Relaxed crystal structures

KY2PaO6 (P-3m1), relaxed in r2SCAN+rVV10:
{"group": "P-3m1", "cell": {"a": 3.708, "c": 12.136}, "sites": [["Pa", "1a", 0, 0, 0], ["K", "1b", 0, 0, 0.5], ["Y", "2d", "1/3", "2/3", 0.2571], ["O", "2d", "1/3", "2/3", 0.0583], ["O", "2c", 0, 0, 0.1822], ["O", "2d", "2/3", "1/3", 0.3451]]}

YThAsO2 (C2/m), relaxed in r2SCAN+rVV10:
{"group": "I2/m", "cell": {"a": 6.808, "b": 3.968, "c": 13.629, "beta": 89.71}, "sites": [["Y", "4i", 0.6657, 0, 0.1101], ["Th", "4i", 0.6676, 0, 0.6116], ["As", "4i", -0.0068, 0, 0.2509], ["O", "4i", 0.3321, 0, 0.0599], ["O", "4i", 0.3337, 0, 0.5604]]}

CsY3Hf2O9 (R-3m), relaxed in r2SCAN+rVV10:
{"group": "R-3m", "cell": {"a": 7.306, "c": 56.44}, "sites": [["Cs", "3b", 0, 0, 0.5], ["Cs", "9d", 0.5, 0, 0.5], ["Y", "3a", 0, 0, 0], ["Y", "9e", 0.5, 0, 0], ["Y", "6c", 0, 0, 0.3868], ["Y", "18h", 0.164, 0.836, 0.1047], ["Hf", "18h", 0.8306, 0.1694, 0.0541], ["Hf", "6c", 0, 0, 0.2217], ["O", "6c", 0, 0, 0.3477], ["O", "6c", 0, 0, 0.4262], ["O", "6c", 0, 0, 0.1222], ["O", "18h", 0.8445, 0.1555, 0.0179], ["O", "18h", 0.5169, 0.4831, 0.0467], ["O", "18h", 0.1351, 0.8649, 0.0646], ["O", "18h", 0.8038, 0.1962, 0.0913], ["O", "18h", 0.5121, 0.4879, 0.128]]}

RbY4TaO9 (P21/m), relaxed in r2SCAN+rVV10:
{"group": "P2_1/m", "cell": {"a": 6.306, "b": 7.35, "c": 18.938, "beta": 102.52}, "sites": [["Rb", "2c", 0, 0, 0.5], ["Rb", "2e", 0.4947, 0.25, 0.4982], ["Y", "2a", 0, 0, 0], ["Y", "2e", 0.4798, 0.25, 0.9885], ["Y", "2e", 0.2354, 0.25, 0.1642], ["Y", "2e", 0.6893, 0.25, 0.8367], ["Y", "4f", 0.5488, 0.0016, 0.3229], ["Y", "2e", 0.0567, 0.25, 0.33], ["Y", "2e", 0.9287, 0.25, 0.6593], ["Ta", "4f", 0.7771, 0.0014, 0.1659], ["O", "2e", 0.201, 0.25, 0.0435], ["O", "2e", 0.7886, 0.25, 0.9555], ["O", "4f", 0.6687, 0.0336, 0.0604], ["O", "4f", 0.0574, 0.9677, 0.1397], ["O", "2e", 0.3274, 0.25, 0.8563], ["O", "2e", 0.8839, 0.25, 0.1891], ["O", "4f", 0.4915, 0.034, 0.1891], ["O", "4f", 0.8767, 0.9675, 0.272], ["O", "2e", 0.3389, 0.25, 0.283], ["O", "2e", 0.6489, 0.25, 0.7184], ["O", "2e", 0.759, 0.25, 0.3797], ["O", "2e", 0.2378, 0.25, 0.6105], ["O", "4f", 0.26, 0.0057, 0.3912]]}

Cs2Y10Ta2O21 (P21/m), relaxed in r2SCAN+rVV10:
{"group": "P2_1/m", "cell": {"a": 6.317, "b": 7.406, "c": 21.917, "beta": 88.48}, "sites": [["Cs", "2d", 0.5, 0, 0.5], ["Cs", "2e", 0.9986, 0.25, 0.5028], ["Y", "4f", 0.8581, 0.0134, 0.0733], ["Y", "2e", 0.3438, 0.25, 0.0827], ["Y", "2e", 0.6777, 0.25, 0.9438], ["Y", "2e", 0.9571, 0.25, 0.2147], ["Y", "2e", 0.9417, 0.25, 0.7943], ["Y", "4f", 0.1832, 0.0033, 0.3402], ["Y", "2e", 0.6815, 0.25, 0.3589], ["Y", "2e", 0.3103, 0.25, 0.6505], ["Ta", "4f", 0.5128, -0.0038, 0.2074], ["O", "2e", 0.6629, 0.25, 0.0428], ["O", "4f", 0.1972, 0.038, 0.0251], ["O", "2e", 0.0104, 0.25, 0.1173], ["O", "2e", -0.0142, 0.25, 0.8987], ["O", "4f", 0.4881, -0.0422, 0.1174], ["O", "4f", 0.8149, 0.9661, 0.1945], ["O", "2e", 0.5732, 0.25, 0.7783], ["O", "2e", 0.5592, 0.25, 0.1871], ["O", "4f", 0.2101, 0.0395, 0.227], ["O", "4f", 0.5518, 1.0189, 0.2981], ["O", "2e", 0.9941, 0.25, 0.3136], ["O", "2e", -0.0131, 0.25, 0.6955], ["O", "2e", 0.341, 0.25, 0.3957], ["O", "2e", 0.6476, 0.25, 0.6105], ["O", "4f", 0.8384, -0.0098, 0.4003]]}

CsY4TaO9 (P21/m), relaxed in r2SCAN+rVV10:
{"group": "P2_1/m", "cell": {"a": 6.322, "b": 7.365, "c": 19.289, "beta": 102.33}, "sites": [["Cs", "2c", 0, 0, 0.5], ["Cs", "2e", 0.4964, 0.25, 0.4973], ["Y", "2a", 0, 0, 0], ["Y", "2e", 0.48, 0.25, 0.9888], ["Y", "2e", 0.2332, 0.25, 0.1608], ["Y", "2e", 0.6918, 0.25, 0.8401], ["Y", "4f", 0.5443, 0.0017, 0.3161], ["Y", "2e", 0.0519, 0.25, 0.3231], ["Y", "2e", 0.9332, 0.25, 0.6662], ["Ta", "4f", 0.7749, 0.0013, 0.1625], ["O", "2e", 0.2003, 0.25, 0.0425], ["O", "2e", 0.789, 0.25, 0.9565], ["O", "4f", 0.6678, 0.0334, 0.0591], ["O", "4f", 0.0553, 0.9678, 0.1369], ["O", "2e", 0.3291, 0.25, 0.8591], ["O", "2e", 0.8808, 0.25, 0.1852], ["O", "4f", 0.4891, 0.0339, 0.1852], ["O", "4f", 0.8731, 0.9671, 0.2664], ["O", "2e", 0.3347, 0.25, 0.2771], ["O", "2e", 0.653, 0.25, 0.724], ["O", "2e", 0.7532, 0.25, 0.3711], ["O", "2e", 0.2435, 0.25, 0.6186], ["O", "4f", 0.2544, 0.0064, 0.383]]}

LaYO3 (C2/m), relaxed in PBEsol:
{"group": "I2/m", "cell": {"a": 6.598, "b": 3.755, "c": 11.723, "beta": 89.53}, "sites": [["Y", "4i", 0.6718, 0, 0.1228], ["La", "4i", 0.656, 0, 0.6328], ["O", "4i", 0.9636, 0, 0.2441], ["O", "4i", 0.345, 0, 0.0827], ["O", "4i", 0.3233, 0, 0.5669]]}

Rb4Y11ScHf8O36 (R-3m), relaxed in r2SCAN+rVV10:
{"group": "R-3m", "cell": {"a": 7.254, "c": 55.226}, "sites": [["Rb", "3b", 0, 0, 0.5], ["Rb", "9d", 0.5, 0, 0.5], ["Sc", "3a", 0, 0, 0], ["Y", "9e", 0.5, 0, 0], ["Y", "6c", 0, 0, 0.3876], ["Y", "18h", 0.1644, 0.8356, 0.1069], ["Hf", "18h", 0.8323, 0.1677, 0.0544], ["Hf", "6c", 0, 0, 0.2198], ["O", "6c", 0, 0, 0.3473], ["O", "6c", 0, 0, 0.4277], ["O", "6c", 0, 0, 0.1251], ["O", "18h", 0.8543, 0.1457, 0.018], ["O", "18h", 0.5189, 0.4811, 0.0459], ["O", "18h", 0.1387, 0.8613, 0.0657], ["O", "18h", 0.8043, 0.1957, 0.0928], ["O", "18h", 0.5111, 0.4889, 0.1305]]}

RbY3Hf2O9 (P21/m), relaxed in r2SCAN+rVV10:
{"group": "P2_1/m", "cell": {"a": 6.289, "b": 7.243, "c": 18.941, "beta": 102.94}, "sites": [["Rb", "2c", 0, 0, 0.5], ["Rb", "2e", 0.4939, 0.25, 0.4974], ["Y", "2a", 0, 0, 0], ["Y", "2e", 0.4841, 0.25, 0.9903], ["Hf", "2e", 0.2383, 0.25, 0.1675], ["Hf", "2e", 0.6925, 0.25, 0.8387], ["Y", "4f", 0.5479, 0.0008, 0.3233], ["Y", "2e", 0.0444, 0.25, 0.3269], ["Y", "2e", 0.9365, 0.25, 0.6608], ["Hf", "4f", 0.7768, 0.0005, 0.1652], ["O", "2e", 0.2026, 0.25, 0.054], ["O", "2e", 0.7887, 0.25, 0.9501], ["O", "4f", 0.6928, 0.0251, 0.0534], ["O", "4f", 0.0803, 0.9577, 0.1459], ["O", "2e", 0.3729, 0.25, 0.8595], ["O", "2e", 0.9208, 0.25, 0.1895], ["O", "4f", 0.4742, 0.0467, 0.1849], ["O", "4f", 0.8628, 0.9738, 0.2767], ["O", "2e", 0.3297, 0.25, 0.279], ["O", "2e", 0.6567, 0.25, 0.7277], ["O", "2e", 0.7521, 0.25, 0.3811], ["O", "2e", 0.2477, 0.25, 0.6104], ["O", "4f", 0.262, 0.0023, 0.3898]]}

RbY3Hf2O9 (P21/m), relaxed in PBEsol:
{"group": "P2_1/m", "cell": {"a": 6.278, "b": 7.227, "c": 18.883, "beta": 102.96}, "sites": [["Rb", "2c", 0, 0, 0.5], ["Rb", "2e", 0.4924, 0.25, 0.4973], ["Y", "2a", 0, 0, 0], ["Y", "2e", 0.4843, 0.25, 0.9901], ["Hf", "2e", 0.2374, 0.25, 0.1675], ["Hf", "2e", 0.6916, 0.25, 0.8387], ["Y", "4f", 0.548, 0.0009, 0.323], ["Y", "2e", 0.0445, 0.25, 0.3268], ["Y", "2e", 0.9363, 0.25, 0.6605], ["Hf", "4f", 0.7769, 0.0004, 0.1653], ["O", "2e", 0.2031, 0.25, 0.0537], ["O", "2e", 0.7895, 0.25, 0.9504], ["O", "4f", 0.6926, 0.0252, 0.0532], ["O", "4f", 0.0806, 0.9588, 0.1454], ["O", "2e", 0.374, 0.25, 0.8602], ["O", "2e", 0.9218, 0.25, 0.1905], ["O", "4f", 0.4744, 0.0459, 0.1856], ["O", "4f", 0.8631, 0.9733, 0.277], ["O", "2e", 0.3305, 0.25, 0.2793], ["O", "2e", 0.6571, 0.25, 0.7275], ["O", "2e", 0.7519, 0.25, 0.3805], ["O", "2e", 0.2474, 0.25, 0.6105], ["O", "4f", 0.2617, 0.0025, 0.3897]]}

RbY3Zr2O9 (P21/m), relaxed in PBEsol:
{"group": "P2_1/m", "cell": {"a": 6.297, "b": 7.237, "c": 18.899, "beta": 102.98}, "sites": [["Rb", "2c", 0, 0, 0.5], ["Rb", "2e", 0.4922, 0.25, 0.4972], ["Y", "2a", 0, 0, 0], ["Y", "2e", 0.4842, 0.25, 0.9899], ["Zr", "2e", 0.2376, 0.25, 0.1678], ["Zr", "2e", 0.6914, 0.25, 0.8386], ["Y", "4f", 0.5486, 0.0008, 0.3232], ["Y", "2e", 0.0453, 0.25, 0.3271], ["Y", "2e", 0.9354, 0.25, 0.6598], ["Zr", "4f", 0.7774, 0.0005, 0.1655], ["O", "2e", 0.2047, 0.25, 0.0533], ["O", "2e", 0.7906, 0.25, 0.9508], ["O", "4f", 0.692, 0.0257, 0.0531], ["O", "4f", 0.0801, 0.9611, 0.1439], ["O", "2e", 0.3758, 0.25, 0.8614], ["O", "2e", 0.9249, 0.25, 0.1927], ["O", "4f", 0.4755, 0.0439, 0.1874], ["O", "4f", 0.8642, 0.9727, 0.2776], ["O", "2e", 0.3319, 0.25, 0.2801], ["O", "2e", 0.6591, 0.25, 0.727], ["O", "2e", 0.7524, 0.25, 0.3804], ["O", "2e", 0.2481, 0.25, 0.6104], ["O", "4f", 0.2618, 0.0025, 0.39]]}

RbY3HfZrO9 (P21/m), relaxed in PBEsol:
{"group": "P2_1/m", "cell": {"a": 6.286, "b": 7.236, "c": 18.887, "beta": 102.97}, "sites": [["Rb", "2c", 0, 0, 0.5], ["Rb", "2e", 0.4923, 0.25, 0.4972], ["Y", "2a", 0, 0, 0], ["Y", "2e", 0.4839, 0.25, 0.99], ["Zr", "2e", 0.237, 0.25, 0.1675], ["Zr", "2e", 0.6908, 0.25, 0.8385], ["Y", "4f", 0.5485, 0.0009, 0.323], ["Y", "2e", 0.0447, 0.25, 0.3269], ["Y", "2e", 0.936, 0.25, 0.6602], ["Hf", "4f", 0.7771, 0.0005, 0.1654], ["O", "2e", 0.2037, 0.25, 0.053], ["O", "2e", 0.7899, 0.25, 0.9506], ["O", "4f", 0.6918, 0.026, 0.0534], ["O", "4f", 0.0795, 0.9602, 0.1446], ["O", "2e", 0.372, 0.25, 0.8605], ["O", "2e", 0.9209, 0.25, 0.1913], ["O", "4f", 0.4755, 0.0445, 0.1865], ["O", "4f", 0.8639, 0.9728, 0.2771], ["O", "2e", 0.3312, 0.25, 0.2797], ["O", "2e", 0.6579, 0.25, 0.7269], ["O", "2e", 0.7522, 0.25, 0.3804], ["O", "2e", 0.2476, 0.25, 0.6105], ["O", "4f", 0.2617, 0.0027, 0.3898]]}

Rb2Y6ThHf3O18 (P21/m), relaxed in r2SCAN+rVV10:
{"group": "P2_1/m", "cell": {"a": 6.324, "b": 7.364, "c": 19.01, "beta": 102.76}, "sites": [["Rb", "2c", 0, 0, 0.5], ["Rb", "2e", 0.4936, 0.25, 0.4973], ["Th", "2a", 0, 0, 0], ["Y", "2e", 0.4838, 0.25, 0.9884], ["Hf", "2e", 0.2418, 0.25, 0.1703], ["Y", "2e", 0.6844, 0.25, 0.8344], ["Y", "4f", 0.5506, 0.0002, 0.325], ["Y", "2e", 0.0473, 0.25, 0.3279], ["Y", "2e", 0.9324, 0.25, 0.6585], ["Hf", "4f", 0.7807, 0.0031, 0.1675], ["O", "2e", 0.2149, 0.25, 0.0519], ["O", "2e", 0.7946, 0.25, 0.9546], ["O", "4f", 0.6838, 0.0274, 0.0533], ["O", "4f", 0.077, 0.9818, 0.1371], ["O", "2e", 0.3444, 0.25, 0.8593], ["O", "2e", 0.9253, 0.25, 0.1955], ["O", "4f", 0.4827, 0.0524, 0.1866], ["O", "4f", 0.8679, 0.9679, 0.2771], ["O", "2e", 0.3327, 0.25, 0.2798], ["O", "2e", 0.6509, 0.25, 0.7188], ["O", "2e", 0.7536, 0.25, 0.3803], ["O", "2e", 0.2426, 0.25, 0.6084], ["O", "4f", 0.2623, 0.0065, 0.3906]]}

RbY3Hf2O9 (P21), relaxed in r2SCAN+rVV10:
{"group": "P2_1", "cell": {"a": 6.289, "b": 7.24, "c": 18.958, "beta": 102.93}, "sites": [["Rb", "2a", 0.0005, 0, 0.5], ["Rb", "2a", 0.494, 0.2502, 0.4974], ["Y", "2a", 1.0029, -0.0033, 0.0068], ["Y", "2a", 0.4845, 0.2488, 0.9902], ["Hf", "2a", 0.2384, 0.2541, 0.1677], ["Hf", "2a", 0.6918, 0.2504, 0.8383], ["Y", "2a", 0.5479, 0.0013, 0.3239], ["Y", "2a", 0.5483, 0.4997, 0.3232], ["Y", "2a", 0.0444, 0.2505, 0.327], ["Y", "2a", 0.9366, 0.2491, 0.6609], ["Hf", "2a", 0.7758, -0.0005, 0.1657], ["Hf", "2a", 0.7773, 0.4985, 0.1649], ["O", "2a", 0.2023, 0.2547, 0.0542], ["O", "2a", 0.789, 0.2406, 0.9496], ["O", "2a", 0.6879, 0.0249, 0.0541], ["O", "2a", 0.699, 0.4747, 0.0529], ["O", "2a", 0.0781, 0.9593, 0.142], ["O", "2a", 0.0831, 0.5456, 0.1523], ["O", "2a", 0.3728, 0.2492, 0.8596], ["O", "2a", 0.9206, 0.2487, 0.1894], ["O", "2a", 0.4734, 0.0479, 0.1845], ["O", "2a", 0.4746, 0.4548, 0.1853], ["O", "2a", 0.8631, 0.9731, 0.2766], ["O", "2a", 0.8613, 0.5249, 0.277], ["O", "2a", 0.3299, 0.25, 0.2791], ["O", "2a", 0.6554, 0.2526, 0.7273], ["O", "2a", 0.7523, 0.2501, 0.3813], ["O", "2a", 0.2473, 0.2503, 0.6102], ["O", "2a", 0.2619, 0.0022, 0.3899], ["O", "2a", 0.2616, 0.4976, 0.3898]]}
